Relaxed structures from a DFT study of the aqueous cleavage of the Ge-O bond of Ge(OGeH3)(OH)2-OGeH3 (a cluster model of GeO2) by HF; 3 further explicit waters

They can include metastable forms and fragments. Learned potentials proposed many of the starting structures.

The reactants' complex (1 F, 3 Ge, 15 H and 7 O atoms, singlet), relaxed in B3LYP-D4 in a continuum of water:
26
pbc="F F F"
O -2.683 -0.624 1.59
Ge -1.361 -0.099 0.521
O -2.209 0.795 -0.736
O -0.213 0.953 1.359
Ge 1.029 0.455 2.622
O -0.433 -1.475 -0.098
Ge -1.004 -3.181 -0.466
F -0.845 0.961 -3.012
O 1.3 1.465 -2.179
O 2.053 -0.787 -0.963
O 0.761 3.051 -0.095
H -2.357 -1.042 2.404
H -1.705 0.846 -1.587
H 0.6 -0.922 3.145
H 2.381 0.423 1.896
H 0.948 1.56 3.681
H -2.308 -3.061 -1.266
H 0.157 -3.764 -1.278
H -1.204 -3.88 0.886
H 1.176 -1.082 -0.614
H 1.14 2.114 -1.435
H 0.334 2.355 0.462
H 2.575 -0.577 -0.173
H 1.639 0.634 -1.733
H 0.058 3.689 -0.292
H 0.171 1.194 -2.641

The products' complex (1 F, 3 Ge, 15 H and 7 O atoms, singlet), relaxed in B3LYP-D4 in a continuum of water:
26
pbc="F F F"
O -0.955 2.272 1.608
Ge -0.802 0.541 1.852
O 0.819 -0.041 2.192
O -1.63 -0.327 0.567
Ge -2.478 -1.961 0.592
O 2.028 -0.72 -0.044
Ge 1.413 -2.256 -0.824
F -1.699 0.229 3.341
O -1.185 0.732 -1.934
O 1.379 1.479 -1.531
O 1.218 3.322 0.471
H 1.883 0.065 -0.629
H 1.298 -0.317 1.348
H -3.953 -1.657 0.889
H -2.245 -2.502 -0.821
H -1.808 -2.798 1.688
H 0.748 -3.034 0.318
H 0.423 -1.856 -1.926
H 2.639 -2.994 -1.386
H 1.999 3.215 1.035
H -1.204 -0.015 -2.552
H -1.382 0.333 -1.053
H -0.127 2.678 1.215
H 1.825 1.678 -2.368
H 0.442 1.237 -1.766
H 1.356 2.697 -0.284

An intermediate (1 F, 3 Ge, 15 H and 7 O atoms, singlet), relaxed in B3LYP-D4 in a continuum of water:
26
pbc="F F F"
O 0.019 -2.136 0.368
Ge 0.795 -0.57 0.86
O 1.227 -0.213 2.576
O 1.244 0.61 -0.423
Ge 2.941 0.89 -1.039
O -0.901 0.19 1.121
Ge -1.24 1.597 2.235
F 2.478 -1.429 0.665
O -0.611 1.355 -2.235
O -2.09 -2.42 -1.293
O -2.391 0.114 -0.832
H 0.717 -2.78 0.17
H 2.138 -0.498 2.748
H 3.866 1.127 0.163
H 3.371 -0.308 -1.897
H 2.774 2.161 -1.889
H -0.084 2.6 2.109
H -1.386 1.044 3.66
H -2.563 2.169 1.701
H -0.367 0.943 -3.078
H 0.107 1.093 -1.596
H -1.805 0.594 -1.51
H -1.317 -2.423 -0.669
H -2.397 -0.866 -1.094
H -2.759 -2.99 -0.884
H -1.765 0.143 0.063

An intermediate (1 F, 3 Ge, 15 H and 7 O atoms, singlet), relaxed in B3LYP-D4 in a continuum of water:
26
pbc="F F F"
O 1.204 0.168 1.416
Ge -0.472 -0.243 0.888
O -0.78 -1.822 0.071
O -1.763 0.963 1.018
Ge -2.904 1.214 2.414
O -0.07 0.528 -0.854
Ge -0.875 2.022 -1.613
F -0.843 -1.001 2.549
O 0.968 -3.002 -1.689
O 3.538 0.007 -0.009
O 1.898 -0.472 -2.148
H 3.96 0.88 -0.016
H 1.343 -0.139 2.327
H -3.746 -0.058 2.595
H -2.083 1.556 3.666
H -3.754 2.404 1.941
H -2.345 1.661 -1.826
H -0.091 2.163 -2.924
H -0.641 3.182 -0.644
H -1.023 -2.485 0.737
H 0.297 -2.623 -1.07
H 0.454 -3.39 -2.414
H 2.727 0.115 0.544
H 2.614 -0.331 -1.482
H 0.716 0.134 -1.391
H 1.671 -1.433 -2.087
